Relaxed structures: Fr3IrF6

Films of Fr3IrF6 with (110) faces were cut to different thicknesses. Each has the bulk's composition, and bare surfaces. Indices refer to the conventional cell of the ordered crystal (Fm-3m). The in-plane lattice was held at the bulk's, and all atoms relaxed.

Fr3IrF6 (Fm-3m), relaxed in PBEsol:
{"group": "Fm-3m", "cell": {"a": 9.622}, "sites": [["F", "24e", 0, 0, 0.2912], ["Fr", "4a", 0, 0, 0], ["Fr", "8c", 0.25, 0.25, 0.25], ["Ir", "4b", 0, 0, 0.5]]}

Fr3IrF6 (Fm-3m), relaxed in r2SCAN+D3(BJ):
{"group": "Fm-3m", "cell": {"a": 9.666}, "sites": [["F", "24e", 0, 0, 0.2918], ["Fr", "4a", 0, 0, 0], ["Fr", "8c", 0.25, 0.25, 0.25], ["Ir", "4b", 0, 0, 0.5]]}

The (110) surface of Fr3IrF6 (Fm-3m), 6.8 Å film, relaxed in HSE06:
20
Lattice="6.9079 0 0 0 9.7693 0 0 0 19.2428" pbc="T T F"
F 1.984 0 7.04
F 4.924 0 7.04
Fr 3.454 4.885 7.396
Fr 0 2.051 8.047
Fr 0 7.719 8.047
F 3.454 2.027 8.347
F 3.454 7.743 8.347
Ir 3.454 0 8.385
F 1.473 4.885 9.434
F 5.435 4.885 9.434
F 1.981 0 9.809
F 4.926 0 9.809
F 0 2.858 10.896
Ir 0 4.885 10.858
F 0 6.911 10.896
Fr 3.454 2.834 11.196
Fr 3.454 6.935 11.196
Fr 0 0 11.847
F 1.47 4.885 12.203
F 5.438 4.885 12.203

The (110) surface of Fr3IrF6 (Fm-3m), 6.8 Å film, relaxed in PBEsol:
20
Lattice="6.8036 0 0 0 9.6218 0 0 0 19.2428" pbc="T T F"
F 1.93 0 7.047
F 4.874 0 7.047
Fr 3.402 4.811 7.403
Fr 0 2.023 8.1
Fr 0 7.599 8.1
F 3.402 2.027 8.333
F 3.402 7.595 8.333
Ir 3.402 0 8.389
F 1.487 4.811 9.44
F 5.316 4.811 9.44
F 1.914 0 9.802
F 4.889 0 9.802
F 0 2.784 10.909
Ir 0 4.811 10.854
F 0 6.838 10.909
Fr 3.402 2.788 11.143
Fr 3.402 6.834 11.143
Fr 0 0 11.839
F 1.472 4.811 12.196
F 5.332 4.811 12.196

The (110) surface of Fr3IrF6 (Fm-3m), 6.8 Å film, relaxed in r2SCAN:
20
Lattice="6.8642 0 0 0 9.7074 0 0 0 19.2428" pbc="T T F"
F 1.957 0 7.019
F 4.907 0 7.019
Fr 3.432 4.854 7.367
Fr 0 2.047 8.087
Fr 0 7.66 8.087
F 3.432 2.035 8.313
F 3.432 7.673 8.313
Ir 3.432 0 8.365
F 1.489 4.854 9.451
F 5.375 4.854 9.451
F 1.943 0 9.792
F 4.921 0 9.792
F 0 2.819 10.929
Ir 0 4.854 10.877
F 0 6.889 10.929
Fr 3.432 2.807 11.156
Fr 3.432 6.901 11.156
Fr 0 0 11.875
F 1.475 4.854 12.224
F 5.389 4.854 12.224

The (110) surface of Fr3IrF6 (Fm-3m), 6.8 Å film, relaxed in r2SCAN+D3(BJ):
20
Lattice="6.8346 0 0 0 9.6655 0 0 0 19.2428" pbc="T T F"
F 1.946 0 7.013
F 4.889 0 7.013
Fr 3.417 4.833 7.358
Fr 0 2.044 8.087
Fr 0 7.621 8.087
F 3.417 2.034 8.31
F 3.417 7.632 8.31
Ir 3.417 0 8.362
F 1.487 4.833 9.454
F 5.348 4.833 9.454
F 1.93 0 9.789
F 4.904 0 9.789
F 0 2.799 10.933
Ir 0 4.833 10.881
F 0 6.866 10.933
Fr 3.417 2.788 11.155
Fr 3.417 6.877 11.155
Fr 0 0 11.885
F 1.472 4.833 12.23
F 5.363 4.833 12.23

The (110) surface of Fr3IrF6 (Fm-3m), 10.2 Å film, relaxed in HSE06:
30
Lattice="6.9079 0 0 0 9.7693 0 0 0 22.6446" pbc="T T F"
F 1.927 0 6.674
F 4.981 0 6.674
Fr 0 2.016 7.83
Fr 3.454 4.885 7.78
Fr 0 7.753 7.83
Ir 3.454 0 7.973
F 3.454 2.024 8.02
F 3.454 7.745 8.02
F 1.976 0 9.345
F 4.932 0 9.345
F 1.433 4.885 9.886
F 5.475 4.885 9.886
Fr 0 0 11.322
Fr 3.454 2.488 11.322
F 0 2.875 11.322
Ir 0 4.885 11.322
F 0 6.894 11.322
Fr 3.454 7.282 11.322
F 1.433 4.885 12.759
F 5.475 4.885 12.759
F 1.976 0 13.3
F 4.932 0 13.3
F 3.454 2.024 14.624
F 3.454 7.745 14.624
Ir 3.454 0 14.672
Fr 0 2.016 14.814
Fr 0 7.753 14.814
Fr 3.454 4.885 14.865
F 1.927 0 15.971
F 4.981 0 15.971

The (110) surface of Fr3IrF6 (Fm-3m), 10.2 Å film, relaxed in PBEsol:
30
Lattice="6.8036 0 0 0 9.6218 0 0 0 22.6446" pbc="T T F"
F 1.868 0 6.725
F 4.936 0 6.725
Fr 3.402 4.811 7.83
Fr 0 1.996 7.906
Fr 0 7.626 7.906
Ir 3.402 0 8.014
F 3.402 2.02 8.059
F 3.402 7.601 8.059
F 1.92 0 9.38
F 4.884 0 9.38
F 1.43 4.811 9.888
F 5.374 4.811 9.888
Fr 0 0 11.322
Fr 3.402 2.417 11.322
F 0 2.804 11.322
Ir 0 4.811 11.322
F 0 6.818 11.322
Fr 3.402 7.205 11.322
F 1.43 4.811 12.757
F 5.374 4.811 12.757
F 1.92 0 13.265
F 4.884 0 13.265
Ir 3.402 0 14.63
F 3.402 2.02 14.586
F 3.402 7.601 14.586
Fr 0 1.996 14.739
Fr 0 7.626 14.739
Fr 3.402 4.811 14.815
F 1.868 0 15.92
F 4.936 0 15.92

The (110) surface of Fr3IrF6 (Fm-3m), 10.2 Å film, relaxed in r2SCAN:
30
Lattice="6.8642 0 0 0 9.7074 0 0 0 22.6446" pbc="T T F"
F 1.891 0 6.706
F 4.973 0 6.706
Fr 3.432 4.854 7.774
Fr 0 2.035 7.907
Fr 0 7.672 7.907
Ir 3.432 0 7.998
F 3.432 2.029 8.051
F 3.432 7.678 8.051
F 1.953 0 9.377
F 4.911 0 9.377
F 1.427 4.854 9.872
F 5.437 4.854 9.872
Fr 0 0 11.322
Fr 3.432 2.437 11.322
F 0 2.839 11.322
Ir 0 4.854 11.322
F 0 6.868 11.322
Fr 3.432 7.27 11.322
F 1.427 4.854 12.773
F 5.437 4.854 12.773
F 1.953 0 13.268
F 4.911 0 13.268
Ir 3.432 0 14.646
F 3.432 2.029 14.593
F 3.432 7.678 14.593
Fr 0 2.035 14.738
Fr 0 7.672 14.738
Fr 3.432 4.854 14.87
F 1.891 0 15.939
F 4.973 0 15.939

The (110) surface of Fr3IrF6 (Fm-3m), 10.2 Å film, relaxed in r2SCAN+D3(BJ):
30
Lattice="6.8346 0 0 0 9.6655 0 0 0 22.6446" pbc="T T F"
F 1.877 0 6.706
F 4.957 0 6.706
Fr 3.417 4.833 7.757
Fr 0 2.041 7.92
Fr 0 7.625 7.92
Ir 3.417 0 7.998
F 3.417 2.026 8.053
F 3.417 7.64 8.053
F 1.944 0 9.378
F 4.891 0 9.378
F 1.424 4.833 9.87
F 5.41 4.833 9.87
Fr 0 0 11.322
Fr 3.417 2.423 11.322
F 0 2.821 11.322
Ir 0 4.833 11.322
F 0 6.845 11.322
Fr 3.417 7.243 11.322
F 1.424 4.833 12.775
F 5.41 4.833 12.775
F 1.944 0 13.267
F 4.891 0 13.267
Ir 3.417 0 14.647
F 3.417 2.026 14.592
F 3.417 7.64 14.592
Fr 0 2.041 14.725
Fr 0 7.625 14.725
Fr 3.417 4.833 14.888
F 1.877 0 15.939
F 4.957 0 15.939

The (110) surface of Fr3IrF6 (Fm-3m), 13.6 Å film, relaxed in HSE06:
40
Lattice="6.9079 0 0 0 9.7693 0 0 0 26.0465" pbc="T T F"
F 1.968 0 6.738
F 4.94 0 6.738
Fr 3.454 4.885 7.278
Fr 0 2.026 7.871
Fr 0 7.743 7.871
F 3.454 2.027 8.049
F 3.454 7.742 8.049
Ir 3.454 0 8.065
F 1.448 4.885 9.357
F 5.46 4.885 9.357
F 1.977 0 9.475
F 4.931 0 9.475
F 0 2.866 10.804
Ir 0 4.885 10.785
F 0 6.903 10.804
Fr 3.454 2.59 10.957
Fr 3.454 7.179 10.957
Fr 0 0 11.66
F 1.45 4.885 12.179
F 5.458 4.885 12.179
F 2.004 0 13.867
F 4.904 0 13.867
Fr 3.454 4.885 14.387
Fr 0 2.294 15.089
Fr 0 7.475 15.089
F 3.454 2.018 15.243
F 3.454 7.751 15.243
Ir 3.454 0 15.261
F 1.477 4.885 16.572
F 5.431 4.885 16.572
F 2.006 0 16.69
F 4.902 0 16.69
F 0 2.858 17.998
Ir 0 4.885 17.982
F 0 6.911 17.998
Fr 3.454 2.859 18.176
Fr 3.454 6.911 18.176
Fr 0 0 18.768
F 1.486 4.885 19.309
F 5.422 4.885 19.309

The (110) surface of Fr3IrF6 (Fm-3m), 13.6 Å film, relaxed in PBEsol:
40
Lattice="6.8036 0 0 0 9.6218 0 0 0 26.0465" pbc="T T F"
F 1.912 0 6.798
F 4.892 0 6.798
Fr 3.402 4.811 7.318
Fr 0 1.998 7.955
Fr 0 7.624 7.955
Ir 3.402 0 8.121
F 3.402 2.026 8.086
F 3.402 7.596 8.086
F 1.46 4.811 9.379
F 5.344 4.811 9.379
F 1.91 0 9.519
F 4.894 0 9.519
F 0 2.792 10.831
Ir 0 4.811 10.799
F 0 6.829 10.831
Fr 3.402 2.56 10.944
Fr 3.402 7.062 10.944
Fr 0 0 11.703
F 1.453 4.811 12.186
F 5.35 4.811 12.186
F 1.949 0 13.86
F 4.855 0 13.86
Fr 3.402 4.811 14.343
Fr 0 2.251 15.103
Fr 0 7.371 15.103
Ir 3.402 0 15.248
F 3.402 2.019 15.215
F 3.402 7.603 15.215
F 1.492 4.811 16.527
F 5.311 4.811 16.527
F 1.942 0 16.667
F 4.862 0 16.667
Ir 0 4.811 17.926
F 0 2.785 17.961
F 0 6.837 17.961
Fr 3.402 2.813 18.092
Fr 3.402 6.809 18.092
Fr 0 0 18.729
F 1.49 4.811 19.249
F 5.314 4.811 19.249

The (110) surface of Fr3IrF6 (Fm-3m), 13.6 Å film, relaxed in r2SCAN:
40
Lattice="6.8642 0 0 0 9.7074 0 0 0 26.0465" pbc="T T F"
F 1.937 0 6.757
F 4.927 0 6.757
Fr 3.432 4.854 7.282
Fr 0 2.031 7.925
Fr 0 7.676 7.925
Ir 3.432 0 8.084
F 3.432 2.034 8.064
F 3.432 7.673 8.064
F 1.46 4.854 9.381
F 5.404 4.854 9.381
F 1.942 0 9.494
F 4.922 0 9.494
F 0 2.829 10.844
Ir 0 4.854 10.812
F 0 6.878 10.844
Fr 3.432 2.562 10.976
Fr 3.432 7.146 10.976
Fr 0 0 11.676
F 1.449 4.854 12.213
F 5.416 4.854 12.213
F 1.984 0 13.833
F 4.881 0 13.833
Fr 3.432 4.854 14.37
Fr 0 2.292 15.071
Fr 0 7.415 15.071
Ir 3.432 0 15.235
F 3.432 2.025 15.202
F 3.432 7.683 15.202
F 1.49 4.854 16.553
F 5.374 4.854 16.553
F 1.972 0 16.665
F 4.892 0 16.665
F 0 2.82 17.982
Ir 0 4.854 17.962
F 0 6.888 17.982
Fr 3.432 2.823 18.122
Fr 3.432 6.885 18.122
Fr 0 0 18.764
F 1.495 4.854 19.29
F 5.369 4.854 19.29

The (110) surface of Fr3IrF6 (Fm-3m), 13.6 Å film, relaxed in r2SCAN+D3(BJ):
40
Lattice="6.8346 0 0 0 9.6655 0 0 0 26.0465" pbc="T T F"
F 1.926 0 6.765
F 4.908 0 6.765
Fr 3.417 4.833 7.288
Fr 0 2.03 7.943
Fr 0 7.636 7.943
Ir 3.417 0 8.096
F 3.417 2.033 8.079
F 3.417 7.633 8.079
F 1.458 4.833 9.396
F 5.377 4.833 9.396
F 1.93 0 9.507
F 4.904 0 9.507
Ir 0 4.833 10.828
F 0 2.81 10.863
F 0 6.856 10.863
Fr 3.417 2.537 10.998
Fr 3.417 7.129 10.998
Fr 0 0 11.685
F 1.44 4.833 12.234
F 5.395 4.833 12.234
F 1.978 0 13.812
F 4.857 0 13.812
Fr 3.417 4.833 14.362
Fr 0 2.296 15.049
Fr 0 7.37 15.049
Ir 3.417 0 15.219
F 3.417 2.023 15.184
F 3.417 7.642 15.184
F 1.487 4.833 16.54
F 5.348 4.833 16.54
F 1.96 0 16.65
F 4.875 0 16.65
F 0 2.8 17.968
Ir 0 4.833 17.951
F 0 6.866 17.968
Fr 3.417 2.803 18.103
Fr 3.417 6.863 18.103
Fr 0 0 18.759
F 1.491 4.833 19.281
F 5.343 4.833 19.281
